Relaxed structures from a DFT study of an O vacancy in a stack of monoclinic HfO2(010) between W(110) electrodes with 5.6 more O per nm²

They can include metastable forms and reference structures, such as a clean host or a free molecule. Learned potentials proposed many of the starting structures, and made any amorphous part.

A periodic cell (Hf56O123W75), relaxed in HSE06:
254
Lattice="10.59 0 0 -1.6816 10.0883 0 -0.566 0.2273 30.3975" pbc="T T T"
W 2.528 0.914 0.048
W 5.691 6.891 0.011
W 10.474 0.087 0.141
W 2.681 3.519 0.072
W 0.276 5.526 0.101
W 3.061 8.846 0.078
W 6.407 0.484 2.144
W 4.462 7.885 2.147
W 9.113 1.154 2.22
W 3.972 2.497 2.237
W 6.668 3.169 2.17
W 9.367 3.837 2.219
W 1.464 4.505 2.248
W 4.198 5.189 2.197
W 6.901 5.861 2.175
W -0.994 6.542 2.209
W 7.168 8.551 2.187
W 2.004 9.879 2.203
W 1.228 1.83 2.27
W 1.707 7.189 2.255
W -0.711 9.226 2.256
W 5.176 1.488 4.394
W 7.878 2.155 4.439
W 2.717 3.502 4.438
W 5.44 4.174 4.418
W 8.15 4.854 4.449
W 2.978 6.192 4.415
W 5.685 6.862 4.422
W 8.393 7.534 4.448
W 3.234 8.894 4.418
W 5.936 9.549 4.431
W 10.327 0.137 4.466
W 2.439 0.812 4.455
W -0.015 2.837 4.455
W 0.254 5.516 4.496
W 0.509 8.205 4.458
W 1.224 1.817 6.65
W 3.929 2.484 6.617
W 6.66 3.178 6.642
W 4.197 5.16 6.636
W 2.048 9.888 6.633
W 6.393 0.455 6.681
W 9.122 1.148 6.703
W 9.365 3.836 6.736
W 1.466 4.497 6.669
W 6.924 5.849 6.66
W 1.77 7.211 6.692
W 4.439 7.859 6.673
W 7.167 8.55 6.685
W -0.733 9.195 6.716
W -0.989 6.511 6.758
W 2.43 0.783 8.802
W 5.165 1.567 8.802
W 5.334 4.194 8.778
W 2.93 6.081 8.84
W 5.596 6.911 8.757
W 0.658 8.252 8.769
W 5.886 9.592 8.802
W 10.356 0.154 8.883
W 7.77 2.137 8.889
W 2.68 3.389 8.888
W 0.006 2.854 8.952
W 8.067 4.8 8.991
W 0.401 5.499 8.956
W 8.248 7.493 9.009
W 3.186 8.932 9.066
O -0.46 7.143 10.091
O 4.956 8.31 10.184
O -0.762 4.471 10.279
O 4.714 5.725 10.36
O 8.202 8.951 10.496
O 5.16 0.623 10.647
O 7.853 0.75 10.571
O -0.241 1.506 10.633
O 7.796 3.366 10.606
O 1.81 5.87 10.667
O 7.706 6.205 10.694
O 2.445 0.678 10.835
O 2.005 8.468 10.754
O 3.05 3.34 10.909
Hf 6.513 2.034 11.524
Hf 1.446 2.21 11.623
Hf 5.971 7.131 11.66
Hf 0.695 7.227 11.806
Hf 9.335 0.098 12.008
Hf 3.158 4.971 12.045
Hf 8.411 4.785 12.052
Hf 2.212 10.071 12.131
O 6.041 8.895 12.639
O 6.658 3.847 12.695
O 1.44 3.944 12.758
O 0.637 8.895 12.899
O -0.712 6.217 12.979
O 4.623 6.306 12.977
O 0.117 1.279 13.142
O 5.354 1.271 13.137
O 8.002 1.313 13.151
O 1.963 6.348 13.238
O 7.23 6.254 13.202
O 2.716 1.334 13.274
O 9.368 3.809 13.532
O 3.314 8.871 13.456
O 8.54 8.921 13.484
O 4.045 3.899 13.569
Hf 5.789 4.903 14.221
Hf 4.976 9.954 14.155
Hf 0.486 4.904 14.251
Hf -0.382 10 14.274
Hf 8.492 7.221 14.64
Hf 9.324 2.124 14.682
Hf 4.039 2.167 14.699
Hf 3.225 7.232 14.685
O 0.468 3.185 15.348
O 5.782 3.201 15.339
O -0.385 8.238 15.343
O 4.981 8.24 15.281
O 7.909 0.75 15.676
O 2.612 0.765 15.746
O -0.893 5.807 15.736
O 1.761 5.808 15.716
O 4.417 5.824 15.747
O 7.06 5.804 15.704
O 5.275 0.748 15.764
O -0.041 0.754 15.802
O 7.585 8.243 16.135
O 2.292 8.258 16.131
O 3.122 3.207 16.174
O 8.421 3.19 16.153
Hf 6.697 2.132 16.823
Hf 0.55 7.19 16.826
Hf 5.862 7.187 16.82
Hf 1.395 2.151 16.858
Hf 3.136 4.943 17.264
Hf 8.426 4.93 17.252
Hf 2.302 9.988 17.262
Hf 7.587 9.965 17.276
O 1.409 3.888 17.936
O 6.703 3.873 17.924
O 0.573 8.927 17.925
O 5.855 8.927 17.915
O 0.11 1.27 18.319
O 5.411 1.276 18.294
O -0.731 6.307 18.274
O 4.571 6.316 18.279
O 2.763 1.276 18.379
O 8.055 1.266 18.375
O 1.922 6.331 18.36
O 7.217 6.32 18.358
O 4.062 3.885 18.743
O 3.221 8.935 18.744
O 9.332 3.878 18.753
O 8.504 8.923 18.752
Hf 0.478 4.924 19.427
Hf 5.786 4.926 19.418
Hf -0.347 9.97 19.43
Hf 4.946 9.985 19.434
Hf 3.201 7.205 19.845
Hf 4.04 2.152 19.861
Hf 9.325 2.153 19.882
Hf 8.497 7.193 19.862
O 0.446 3.199 20.538
O -0.361 8.243 20.52
O 4.943 8.253 20.522
O 5.756 3.217 20.565
O 2.613 0.751 20.884
O 7.906 0.776 20.912
O -0.87 5.812 20.95
O 1.774 5.812 20.858
O 4.422 5.826 20.947
O 7.067 5.832 20.867
O -0.038 0.766 21.004
O 5.258 0.771 20.975
O 3.082 3.203 21.286
O 2.287 8.253 21.328
O 8.375 3.206 21.358
O 7.598 8.25 21.364
Hf 1.4 2.125 22.028
Hf 0.573 7.181 22.008
Hf 5.869 7.201 22.01
Hf 6.692 2.171 22.058
Hf 3.158 4.928 22.407
Hf 8.441 4.926 22.449
Hf 2.327 9.973 22.457
Hf 7.597 9.971 22.496
O 1.45 3.862 23.101
O 0.587 8.91 23.143
O 5.881 8.914 23.16
O 2.784 1.276 23.492
O 5.438 1.265 23.529
O -0.707 6.346 23.487
O 1.967 6.323 23.476
O 4.612 6.32 23.481
O 0.123 1.229 23.562
O 8.057 1.265 23.579
O 7.242 6.273 23.551
O 4.175 3.858 23.791
O 9.334 3.865 23.882
O 3.252 8.918 23.934
O 8.495 8.903 24.002
Hf 0.505 4.933 24.547
Hf 5.859 4.921 24.522
Hf -0.342 9.905 24.605
Hf 4.95 9.944 24.66
Hf 3.999 2.187 25.006
Hf 3.273 7.161 25.039
Hf 9.269 2.17 25.089
Hf 8.528 7.172 25.13
O 0.385 3.224 25.651
O 5.669 3.302 25.725
O 4.941 8.241 25.813
O 1.848 5.796 25.923
O -0.39 8.27 25.857
O 2.553 0.781 25.962
O 7.137 5.786 26.038
O 7.825 0.78 26.119
O -0.796 5.783 26.086
O 4.496 5.802 26.147
O 5.18 0.91 26.301
O 2.964 3.238 26.342
O 8.218 3.263 26.407
O 2.269 8.322 26.404
O -0.195 0.875 26.507
O 7.497 8.267 26.592
Hf 0.779 7.021 27.155
Hf 5.956 6.984 27.217
Hf 1.237 2.343 27.289
Hf 6.578 2.351 27.264
Hf 2.047 10.014 27.459
Hf 3.51 4.709 27.713
Hf 8.862 4.778 27.738
Hf 7.369 9.963 27.68
O -0.499 3.176 28.311
O 2.435 6.341 28.415
O 2.311 1.043 28.45
O 1.936 3.78 28.505
O -0.229 5.949 28.5
O 7.498 1.059 28.648
O 4.822 3.055 28.567
O 1.044 8.575 28.645
O 7.312 3.712 28.733
O 5.066 5.781 28.714
O 7.66 6.338 28.669
O 5.763 8.441 28.725
O -1.802 9.025 29.041
O 3.415 10.244 29.056
W -0.513 2.989 30.276
W -0.099 8.475 30.343
W 5.426 9.821 30.275
W 4.618 1.764 30.369
W 7.469 2.356 30.387
W 4.848 4.389 30.367
W 7.602 5.044 30.389
W 2.392 6.416 30.391
W 7.878 7.678 30.373

A periodic cell (Hf56O123W75), relaxed in HSE06:
254
Lattice="10.59 0 0 -1.6816 10.0883 0 -0.566 0.2273 30.3975" pbc="T T T"
W 8.023 2.148 0.017
W 8.173 4.826 -0.001
W 2.964 6.198 0.021
W 5.709 6.914 0.034
W 8.455 7.459 -0.002
W 10.481 0.092 0.14
W 2.538 0.917 0.061
W 2.698 3.526 0.081
W 0.299 5.521 0.107
W 3.071 8.861 0.084
W 6.411 0.493 2.156
W 9.119 1.158 2.228
W 3.979 2.507 2.242
W 6.675 3.179 2.183
W 9.375 3.844 2.225
W 4.206 5.2 2.203
W 6.908 5.868 2.187
W -0.986 6.543 2.217
W 4.473 7.897 2.156
W 7.184 8.561 2.2
W 2.015 9.891 2.212
W 1.236 1.834 2.27
W 1.473 4.509 2.251
W 1.721 7.197 2.264
W -0.698 9.227 2.268
W 5.181 1.495 4.402
W 7.884 2.16 4.443
W 2.722 3.506 4.442
W 5.445 4.18 4.428
W 2.983 6.197 4.421
W 5.691 6.868 4.428
W 3.24 8.899 4.426
W 5.941 9.555 4.437
W 10.334 0.142 4.471
W 2.444 0.818 4.462
W -0.01 2.841 4.46
W 8.156 4.857 4.455
W 0.26 5.521 4.502
W 8.398 7.538 4.456
W 0.513 8.21 4.464
W 3.929 2.489 6.623
W 6.662 3.182 6.65
W 4.2 5.162 6.642
W 2.048 9.891 6.638
W 6.395 0.459 6.683
W 9.126 1.151 6.701
W 1.225 1.819 6.655
W 9.369 3.839 6.738
W 1.469 4.498 6.672
W 6.926 5.852 6.667
W 1.774 7.213 6.694
W 4.44 7.862 6.672
W 7.165 8.55 6.687
W -0.732 9.195 6.723
W -0.985 6.513 6.765
W 2.431 0.783 8.803
W 5.161 1.571 8.803
W 5.339 4.193 8.787
W 2.929 6.084 8.839
W 5.586 6.912 8.762
W 0.658 8.249 8.769
W 5.89 9.592 8.8
W 10.347 0.151 8.881
W 7.785 2.129 8.884
W 2.683 3.39 8.887
W 0.009 2.849 8.955
W 8.062 4.805 8.987
W 0.401 5.494 8.953
W 8.242 7.497 9.015
W 3.184 8.937 9.07
O -0.46 7.143 10.094
O 4.951 8.319 10.189
O -0.76 4.472 10.291
O 4.711 5.735 10.401
O 8.209 8.941 10.519
O 5.153 0.609 10.643
O 7.846 0.752 10.588
O -0.244 1.506 10.642
O 7.795 3.367 10.602
O 1.812 5.864 10.679
O 7.72 6.205 10.707
O 2.439 0.663 10.849
O 2.013 8.459 10.77
O 3.062 3.331 10.92
Hf 6.491 2.043 11.484
Hf 1.452 2.213 11.602
Hf 5.98 7.131 11.63
Hf 0.698 7.224 11.791
Hf 9.334 0.106 11.994
Hf 8.42 4.776 12.034
Hf 3.174 4.977 12.021
Hf 2.213 10.066 12.125
O 6.043 8.895 12.643
O 6.668 3.836 12.696
O 1.449 3.936 12.763
O 0.646 8.882 12.912
O -0.706 6.219 12.996
O 4.63 6.307 12.996
O 5.361 1.265 13.137
O 0.121 1.279 13.151
O 8.014 1.31 13.176
O 7.234 6.249 13.203
O 1.966 6.339 13.242
O 2.719 1.325 13.284
O 9.375 3.811 13.539
O 3.321 8.865 13.457
O 8.546 8.919 13.491
O 4.054 3.894 13.566
Hf 4.989 9.942 14.125
Hf 0.499 4.897 14.23
Hf 5.798 4.894 14.19
Hf -0.378 9.992 14.253
Hf 8.504 7.21 14.611
Hf 9.326 2.119 14.662
Hf 4.046 2.163 14.678
Hf 3.236 7.223 14.662
O 5.78 3.2 15.346
O -0.384 8.233 15.345
O 4.987 8.23 15.275
O 0.468 3.185 15.358
O 7.907 0.735 15.686
O -0.886 5.802 15.748
O 1.768 5.789 15.725
O 7.068 5.775 15.699
O -0.039 0.749 15.81
O 5.268 0.742 15.766
O 2.606 0.753 15.753
O 4.42 5.814 15.755
O 2.285 8.246 16.122
O 7.587 8.224 16.126
O 3.116 3.193 16.173
O 8.417 3.173 16.158
Hf 1.388 2.141 16.837
Hf 6.685 2.117 16.802
Hf 0.549 7.183 16.802
Hf 5.863 7.153 16.782
Hf 3.137 4.931 17.241
Hf 8.425 4.919 17.226
Hf 2.284 9.98 17.233
Hf 7.575 9.959 17.233
O 6.712 3.84 17.95
O 0.555 8.917 17.925
O 5.85 8.894 17.879
O 1.419 3.859 17.959
O 0.089 1.285 18.334
O 5.398 1.252 18.292
O -0.727 6.298 18.284
O 4.576 6.285 18.289
O 7.216 6.309 18.328
O 8.042 1.24 18.372
O 2.749 1.262 18.383
O 1.924 6.31 18.356
O 4.07 3.856 18.735
O 3.21 8.892 18.715
O 9.327 3.875 18.764
O 8.473 8.934 18.755
Hf 4.929 9.911 19.345
Hf 0.491 4.917 19.399
Hf 5.788 4.897 19.401
Hf -0.36 9.97 19.413
Hf 3.194 7.176 19.835
Hf 8.486 7.2 19.812
Hf 4.007 2.15 19.851
Hf 9.313 2.146 19.859
O 4.942 8.21 20.499
O -0.384 8.255 20.512
O 0.361 3.23 20.598
O 5.711 3.197 20.649
O 7.097 5.794 20.805
O 5.244 0.703 20.931
O 7.884 0.683 20.868
O 2.584 0.755 20.888
O -0.837 5.835 20.93
O 1.769 5.815 20.851
O -0.078 0.767 21.008
O 4.425 5.796 20.966
O 3.011 3.216 21.246
O 2.27 8.255 21.319
O 8.238 3.178 21.389
O 7.598 8.177 21.402
Hf 6.66 1.907 21.921
Hf 1.366 2.128 22.035
Hf 0.566 7.212 22.006
Hf 5.837 7.156 22.001
Hf 8.553 4.965 22.329
Hf 3.115 4.93 22.407
Hf 7.601 9.917 22.514
Hf 2.276 9.968 22.458
O 1.446 3.855 23.137
O 0.554 8.924 23.161
O 5.869 8.876 23.162
O 7.034 5.815 23.355
O 2.762 1.297 23.485
O 5.426 1.26 23.463
O 8.022 1.26 23.532
O -0.779 6.346 23.459
O 1.9 6.333 23.457
O 4.499 6.389 23.5
O 0.095 1.203 23.563
O 4.284 3.842 23.67
O 9.256 3.847 23.827
O 3.203 8.957 23.942
O 8.486 8.857 24.002
Hf 0.459 4.953 24.568
Hf 5.654 5.063 24.72
Hf -0.363 9.947 24.655
Hf 4.933 9.947 24.696
Hf 3.994 2.194 24.995
Hf 3.193 7.23 25.045
Hf 9.246 2.162 25.097
Hf 8.569 7.236 25.244
O 0.349 3.239 25.63
O 5.706 3.301 25.644
O 4.924 8.245 25.794
O 2.571 0.808 25.948
O 1.801 5.849 25.888
O -0.401 8.298 25.902
O 7.086 5.901 25.965
O 7.838 0.787 26.092
O -0.818 5.785 26.093
O 4.453 5.835 26.161
O 5.18 0.923 26.251
O 2.975 3.292 26.286
O -0.18 0.865 26.448
O 8.202 3.287 26.386
O 2.25 8.375 26.413
O 7.518 8.306 26.631
Hf 0.809 7.032 27.233
Hf 1.223 2.359 27.286
Hf 6.569 2.372 27.295
Hf 5.972 7.044 27.294
Hf 2.045 10.054 27.513
Hf 3.513 4.696 27.775
Hf 8.892 4.736 27.786
Hf 7.383 10.003 27.753
O -0.495 3.134 28.292
O 2.263 1.045 28.421
O 2.446 6.352 28.397
O 4.832 3.049 28.493
O 1.932 3.774 28.494
O -0.197 5.899 28.498
O 7.489 1.084 28.627
O 7.664 6.352 28.639
O 7.305 3.731 28.715
O 5.072 5.803 28.708
O 5.742 8.517 28.674
O 1.069 8.594 28.652
O -1.786 9.02 29.054
O 3.437 10.265 29.054
W -0.508 2.98 30.307
W 5.434 9.839 30.279
W 4.624 1.784 30.378
W 4.861 4.405 30.378
W -0.084 8.483 30.381

A periodic cell (Hf56O123W75, net moment 1 μB), relaxed in HSE06:
254
Lattice="10.59 0 0 -1.6816 10.0883 0 -0.566 0.2273 30.3975" pbc="T T T"
W 2.526 0.914 0.049
W 8.022 2.138 0.001
W 2.954 6.192 -0.001
W 5.693 6.903 0.018
W 10.474 0.091 0.134
W 2.684 3.522 0.072
W 0.281 5.525 0.098
W 3.062 8.853 0.076
W 6.404 0.489 2.146
W 4.461 7.89 2.146
W 9.112 1.156 2.219
W 3.97 2.502 2.234
W 6.665 3.175 2.173
W 9.366 3.84 2.218
W 1.463 4.506 2.244
W 4.196 5.194 2.195
W 6.897 5.865 2.176
W -0.994 6.543 2.209
W 7.171 8.556 2.189
W 2.005 9.885 2.202
W 1.226 1.832 2.265
W 1.708 7.193 2.254
W -0.71 9.228 2.257
W 5.173 1.491 4.393
W 7.876 2.158 4.437
W 2.714 3.504 4.436
W 5.437 4.177 4.419
W 8.148 4.855 4.448
W 2.975 6.195 4.413
W 5.683 6.865 4.421
W 8.39 7.536 4.448
W 3.232 8.897 4.418
W 5.933 9.552 4.429
W 10.326 0.14 4.465
W 2.436 0.815 4.454
W -0.018 2.84 4.453
W 0.252 5.519 4.496
W 0.506 8.208 4.457
W 1.219 1.818 6.649
W 3.924 2.487 6.616
W 6.655 3.18 6.642
W 4.193 5.161 6.635
W 2.043 9.889 6.632
W 6.389 0.458 6.679
W 9.119 1.15 6.698
W 9.362 3.837 6.734
W 1.462 4.497 6.667
W 6.92 5.85 6.659
W 1.767 7.213 6.69
W 4.435 7.86 6.669
W 7.161 8.55 6.682
W -0.738 9.195 6.716
W -0.992 6.512 6.758
W 2.426 0.784 8.799
W 5.157 1.568 8.799
W 5.332 4.193 8.778
W 2.924 6.083 8.837
W 5.587 6.912 8.757
W 0.652 8.25 8.766
W 5.884 9.592 8.798
W 10.346 0.153 8.879
W 7.773 2.134 8.883
W 2.677 3.39 8.884
W 0.002 2.851 8.95
W 8.06 4.803 8.987
W 0.396 5.497 8.951
W 8.239 7.495 9.009
W 3.179 8.934 9.066
O -0.464 7.143 10.09
O 4.95 8.315 10.184
O -0.766 4.472 10.281
O 4.71 5.731 10.379
O 8.201 8.946 10.506
O 5.153 0.618 10.643
O 7.846 0.751 10.577
O -0.246 1.506 10.635
O 7.792 3.367 10.603
O 1.807 5.868 10.671
O 7.708 6.206 10.699
O 2.439 0.672 10.839
O 2.005 8.465 10.761
O 3.052 3.338 10.911
Hf 6.5 2.039 11.502
Hf 1.445 2.212 11.61
Hf 5.971 7.132 11.644
Hf 0.693 7.226 11.796
Hf 9.332 0.102 11.999
Hf 8.411 4.783 12.042
Hf 3.163 4.975 12.031
Hf 2.209 10.07 12.126
O 6.038 8.896 12.639
O 6.66 3.844 12.695
O 1.442 3.941 12.759
O 0.638 8.889 12.903
O -0.713 6.219 12.987
O 4.624 6.308 12.985
O 0.116 1.28 13.144
O 5.355 1.27 13.135
O 8.004 1.312 13.161
O 1.961 6.345 13.238
O 7.229 6.253 13.204
O 2.715 1.331 13.277
O 9.369 3.811 13.533
O 3.314 8.871 13.457
O 8.539 8.921 13.488
O 4.048 3.899 13.566
Hf 4.98 9.95 14.14
Hf 0.49 4.902 14.238
Hf 5.791 4.901 14.206
Hf -0.383 9.998 14.261
Hf 8.495 7.217 14.626
Hf 9.323 2.123 14.671
Hf 4.041 2.167 14.686
Hf 3.226 7.229 14.672
O 5.779 3.203 15.341
O -0.387 8.237 15.343
O 4.981 8.238 15.279
O 0.465 3.186 15.351
O 7.907 0.745 15.681
O 2.608 0.761 15.747
O -0.893 5.806 15.742
O 1.762 5.801 15.718
O 4.416 5.822 15.749
O 7.059 5.793 15.707
O 5.27 0.748 15.764
O -0.042 0.753 15.803
O 7.584 8.234 16.134
O 2.287 8.253 16.127
O 3.118 3.202 16.171
O 8.417 3.185 16.154
Hf 1.391 2.147 16.845
Hf 6.69 2.128 16.811
Hf 0.546 7.187 16.814
Hf 5.859 7.175 16.802
Hf 3.135 4.94 17.25
Hf 8.422 4.927 17.242
Hf 2.293 9.986 17.246
Hf 7.582 9.964 17.256
O 1.414 3.877 17.943
O 6.705 3.861 17.938
O 0.565 8.923 17.924
O 5.852 8.914 17.901
O 0.103 1.272 18.321
O 5.405 1.27 18.294
O -0.732 6.304 18.28
O 4.571 6.305 18.282
O 2.756 1.272 18.379
O 8.05 1.255 18.374
O 1.921 6.323 18.355
O 7.212 6.313 18.364
O 4.065 3.875 18.738
O 3.216 8.921 18.731
O 9.332 3.876 18.75
O 8.491 8.924 18.752
Hf 0.482 4.919 19.409
Hf 5.781 4.917 19.414
Hf -0.353 9.969 19.419
Hf 4.938 9.957 19.392
Hf 3.194 7.195 19.837
Hf 8.489 7.199 19.844
Hf 4.025 2.152 19.854
Hf 9.321 2.154 19.871
O -0.373 8.241 20.512
O 4.938 8.241 20.512
O 0.418 3.207 20.553
O 5.732 3.22 20.605
O 2.602 0.749 20.881
O 7.89 0.746 20.897
O -0.869 5.812 20.947
O 1.764 5.815 20.851
O 7.063 5.805 20.88
O -0.057 0.764 21.003
O 5.258 0.755 20.962
O 4.416 5.819 20.953
O 3.05 3.207 21.266
O 2.279 8.257 21.319
O 8.327 3.199 21.357
O 7.59 8.227 21.371
Hf 1.384 2.121 22.029
Hf 6.68 2.053 21.992
Hf 0.572 7.193 22.004
Hf 5.848 7.199 22.009
Hf 3.136 4.926 22.402
Hf 8.484 4.959 22.399
Hf 2.305 9.972 22.456
Hf 7.597 9.953 22.505
O 1.438 3.858 23.108
O 0.572 8.914 23.145
O 5.869 8.908 23.16
O 2.773 1.285 23.482
O 5.43 1.26 23.501
O 7.196 6.162 23.529
O -0.731 6.335 23.462
O 1.941 6.326 23.464
O 4.57 6.347 23.483
O 0.107 1.214 23.56
O 8.04 1.268 23.56
O 4.213 3.854 23.742
O 9.278 3.86 23.865
O 3.228 8.928 23.932
O 8.484 8.876 23.991
Hf 0.481 4.933 24.555
Hf 5.764 5.003 24.636
Hf -0.359 9.909 24.625
Hf 4.934 9.947 24.679
Hf 3.99 2.187 25.001
Hf 3.231 7.189 25.035
Hf 9.252 2.159 25.097
Hf 8.521 7.174 25.154
O 0.365 3.221 25.634
O 5.68 3.292 25.688
O 4.925 8.232 25.803
O 2.554 0.783 25.949
O 1.828 5.81 25.903
O -0.408 8.261 25.852
O 7.12 5.803 26.048
O 7.826 0.772 26.107
O -0.812 5.777 26.077
O 4.496 5.79 26.119
O 5.173 0.908 26.274
O 2.958 3.254 26.315
O 8.204 3.263 26.399
O 2.251 8.339 26.396
O -0.197 0.863 26.481
O 7.5 8.27 26.593
Hf 0.78 7.02 27.176
Hf 1.219 2.344 27.289
Hf 6.564 2.358 27.283
Hf 5.959 7.011 27.254
Hf 2.038 10.024 27.478
Hf 3.5 4.698 27.736
Hf 7.367 9.968 27.71
Hf 8.857 4.766 27.753
O -0.505 3.166 28.296
O 2.286 1.04 28.431
O 2.432 6.343 28.397
O 4.817 3.059 28.527
O 1.928 3.773 28.496
O -0.229 5.932 28.492
O 7.491 1.067 28.635
O 1.043 8.576 28.634
O 7.299 3.724 28.721
O 5.057 5.794 28.701
O 7.651 6.352 28.663
O 5.751 8.479 28.691
O -1.799 9.02 29.043
O 3.413 10.256 29.048
W -0.516 2.987 30.279
W 5.428 9.829 30.273
W 4.617 1.775 30.369
W 4.847 4.397 30.366
W 7.597 5.047 30.392
W 7.881 7.683 30.386
W -0.094 8.478 30.355
